Relaxed surfaces of MoTi2N4 (Cmmm)

Miller indices refer to the conventional cell with roughly a = 5.9 Å, b = 8.4 Å, c = 2.9 Å. A slab's termination, or an adsorbate's site, needn't be the most stable one. Unless it was free, the lattice is the bulk crystal's, which may come from another functional.

A (201) slab (5 Mo, 20 N and 10 Ti atoms), relaxed in r2SCAN:
35
Lattice="5.9278 0 0 0.0562 5.9275 0 0 0 23.2792" pbc="T T F"
N 4.338 4.297 7.061
N 1.56 1.545 7.312
Ti 2.953 0.101 7.549
N 4.34 1.501 7.501
Ti 0.129 2.952 7.549
N 1.542 4.325 7.501
Mo 3.11 3.081 7.569
Mo 1.417 1.404 9.446
N 2.965 2.937 9.443
N 5.934 2.982 9.521
N 3.038 5.905 9.521
N 0.036 0.035 9.574
Ti 4.479 1.478 9.603
Ti 1.52 4.465 9.603
N 1.429 1.415 11.524
Mo 0 0 11.64
Ti 2.964 0 11.64
N 4.435 1.507 11.64
Ti 0.028 2.964 11.64
N 1.549 4.42 11.64
N 4.555 4.512 11.755
Ti 4.463 1.463 13.676
Ti 1.505 4.449 13.676
N 5.948 5.892 13.705
N 2.946 0.022 13.758
N 0.05 2.945 13.758
N 3.018 2.99 13.836
Mo 4.567 4.524 13.833
Mo 2.874 2.847 15.71
Ti 5.855 2.976 15.73
Ti 3.031 5.826 15.73
N 4.442 1.602 15.779
N 1.644 4.426 15.779
N 4.424 4.382 15.968
N 1.646 1.63 16.218

A (010) slab (4 Mo, 16 N and 8 Ti atoms), relaxed in r2SCAN with the first 14 atoms held:
28
Lattice="2.979 0 0 0 5.9535 0 0 0 29.301" pbc="T T F"
N 0 0 11.522
Ti 1.49 1.488 11.522
N 0 2.977 11.522
Ti 1.49 4.465 11.522
Mo 0 0 13.608
N 1.49 1.378 13.608
N 1.49 4.576 13.608
N 0 0 15.693
Ti 1.49 1.488 15.693
N 0 2.977 15.694
Ti 1.49 4.465 15.693
N 1.49 1.599 17.779
Mo 0 2.977 17.779
N 1.49 4.354 17.779
N 0 0 7.237
N 0 2.977 7.291
Ti 1.49 1.435 7.513
Ti 1.49 4.518 7.513
N 1.49 1.54 9.415
N 1.49 4.413 9.415
Mo 0 2.977 9.451
N 0 0 19.911
Ti 1.49 1.545 19.877
N 0 2.977 19.885
Ti 1.49 4.409 19.877
Mo 0 0 21.837
N 1.49 1.314 21.892
N 1.49 4.64 21.892

A (021) slab (5 Mo, 20 N and 10 Ti atoms), relaxed in r2SCAN:
35
Lattice="5.9278 0 0 -2.9381 5.1484 0 0 0 26.8217" pbc="T T F"
N 4.4 0.887 7.562
N -1.556 4.346 7.603
Mo 5.835 0.054 8.509
Ti 2.963 0.026 8.643
Ti 4.436 2.562 8.643
N -0.022 1.663 9.626
N 1.535 4.343 9.627
N 2.927 1.743 9.717
N -1.504 4.316 9.97
Ti 1.47 0.841 11.011
Mo 4.409 0.882 10.969
Ti 2.989 3.455 11.011
N 5.89 0.022 12.21
N 2.999 0.105 12.207
N 4.385 2.492 12.207
N 1.466 2.591 12.21
Ti -0.03 1.739 13.411
Mo 2.933 1.739 13.411
Ti 1.464 4.313 13.411
N 4.401 0.887 14.612
N 1.482 0.986 14.615
N 2.868 3.373 14.615
N -0.023 3.456 14.612
Ti 2.878 0.022 15.811
Ti 4.397 2.637 15.811
Mo 1.458 2.595 15.853
N -1.495 4.31 16.852
N 2.94 1.735 17.105
N -0.039 1.814 17.195
N 1.394 4.283 17.195
Ti 1.431 0.916 18.179
Ti 2.904 3.452 18.179
Mo 0.032 3.424 18.313
N -1.443 4.28 19.218
N 1.467 2.59 19.26

A (110) slab (6 Mo, 24 N and 12 Ti atoms), relaxed in r2SCAN with the first 16 atoms held:
42
Lattice="5.9581 0 0 2.979 5.1248 0 0 0 29.2386" pbc="T T F"
Ti 4.469 4.291 12.196
Ti 7.448 4.291 12.196
N 2.979 0.031 13.408
N 5.958 0.031 13.408
N 4.469 2.658 13.498
N 7.448 2.658 13.498
Ti 1.49 0.896 14.619
Ti 4.469 0.896 14.619
Mo 2.979 3.458 14.619
Mo 5.958 3.458 14.619
N 4.469 4.258 15.741
N 7.448 4.258 15.741
N 2.979 1.76 15.831
N 5.958 1.76 15.831
Ti 4.469 2.625 17.042
Ti 7.448 2.625 17.042
Ti 1.49 0.867 7.695
N 4.469 4.263 8.482
N 2.879 1.683 8.633
N 6.058 1.683 8.633
N 7.448 4.181 8.7
Ti 4.469 2.552 9.697
Mo 6.058 5.039 9.668
Mo 8.837 5.039 9.668
Ti 1.49 2.403 10.047
N 1.49 0.687 10.898
N 4.469 0.763 10.86
N 2.995 3.407 10.991
N 5.942 3.407 10.991
N 2.963 3.51 18.248
N 5.974 3.51 18.248
N 1.49 1.105 18.341
N 4.469 1.028 18.379
Ti 4.469 4.513 19.192
Ti 7.448 4.364 19.542
Mo 3.079 1.878 19.57
Mo 5.858 1.878 19.57
N 4.469 2.735 20.539
N 0.1 0.109 20.606
N 2.879 0.109 20.606
N 7.448 2.653 20.756
Ti 1.49 0.925 21.544

A (130) slab (5 Mo, 20 N and 10 Ti atoms), relaxed in r2SCAN with the first 12 atoms held:
35
Lattice="2.979 0 0 0 9.8566 0 0 0 27.2517" pbc="T T F"
Ti 1.49 6.694 11.713
N 0 5.345 12.342
N 1.49 0.317 12.389
Ti 1.49 3.997 12.973
Mo 0 8.925 12.973
N 0 2.648 13.603
N 1.49 7.677 13.556
Ti 1.49 1.3 14.232
N 1.49 4.779 14.909
N 0 9.808 14.862
Mo 0 3.531 15.492
Ti 1.49 8.459 15.492
N 1.49 1.214 7.359
Mo 0 9.822 8.012
Ti 1.49 5.073 8.205
N 1.49 8.592 8.156
N 0 3.719 8.371
Ti 1.49 2.364 8.944
N 0 0.812 9.688
N 1.49 5.823 9.874
Mo 0 4.376 10.465
Ti 1.49 9.383 10.596
N 1.49 3.208 10.975
N 0 8.051 11.043
N 1.49 2.242 16.11
N 0 7.149 16.202
Ti 1.49 5.746 16.683
N 0 4.438 17.4
N 1.49 9.204 17.444
Ti 1.49 3.025 17.866
Mo 0 7.904 18.348
N 1.49 6.733 18.58
N 0 1.861 18.659
Ti 1.49 0.47 18.948
N 0 9.135 19.701

A (311) slab (7 Mo, 28 N and 14 Ti atoms), relaxed in r2SCAN with the first 18 atoms held:
49
Lattice="5.9278 0 0 -1.5533 7.7039 0 0 0 25.636" pbc="T T F"
Ti -0.03 4.004 10.995
Mo 2.933 4.004 10.995
N 4.374 2.61 11.31
N 1.466 2.579 11.4
Ti 2.962 1.153 11.805
N 2.904 7.432 12.21
N -0.004 7.4 12.301
Mo 1.436 6.006 12.615
Ti 4.4 6.006 12.615
N 2.877 4.612 12.93
N -0.031 4.581 13.02
Ti 1.464 3.155 13.426
N 2.96 1.73 13.831
N 0.052 1.698 13.921
Mo 1.493 0.304 14.236
Ti 4.456 0.304 14.236
N 1.38 6.614 14.55
N 4.399 6.583 14.641
N 4.372 1.159 7.434
N 1.495 1.237 7.471
Mo 0.126 0.112 7.858
N -0.225 6.272 7.853
Ti 1.409 7.456 7.982
N 2.944 6.285 8.281
Ti 4.449 5.032 8.672
N -0.094 3.432 9.038
N 3.009 3.449 8.969
Mo 4.391 2.132 9.053
Ti 1.458 2.093 9.323
N -0.019 0.664 9.628
N 3.024 0.594 9.746
Ti 2.904 6.826 10.283
N 4.45 5.48 10.576
N 1.509 5.412 10.664
Ti 0.045 5.165 14.948
N 1.49 3.751 15.459
N 4.481 3.734 15.551
Ti 2.834 2.171 15.826
Mo 0.042 2.238 15.917
N 1.457 0.815 16.326
N 4.424 0.799 16.31
Ti 4.424 7.111 16.501
N -0.014 5.643 16.996
Ti 1.458 4.329 17.325
Mo 4.416 4.389 17.26
N 3.076 5.655 17.505
N 3.082 2.849 17.828
N -0.023 3.04 17.985
Ti 4.498 1.711 18.058
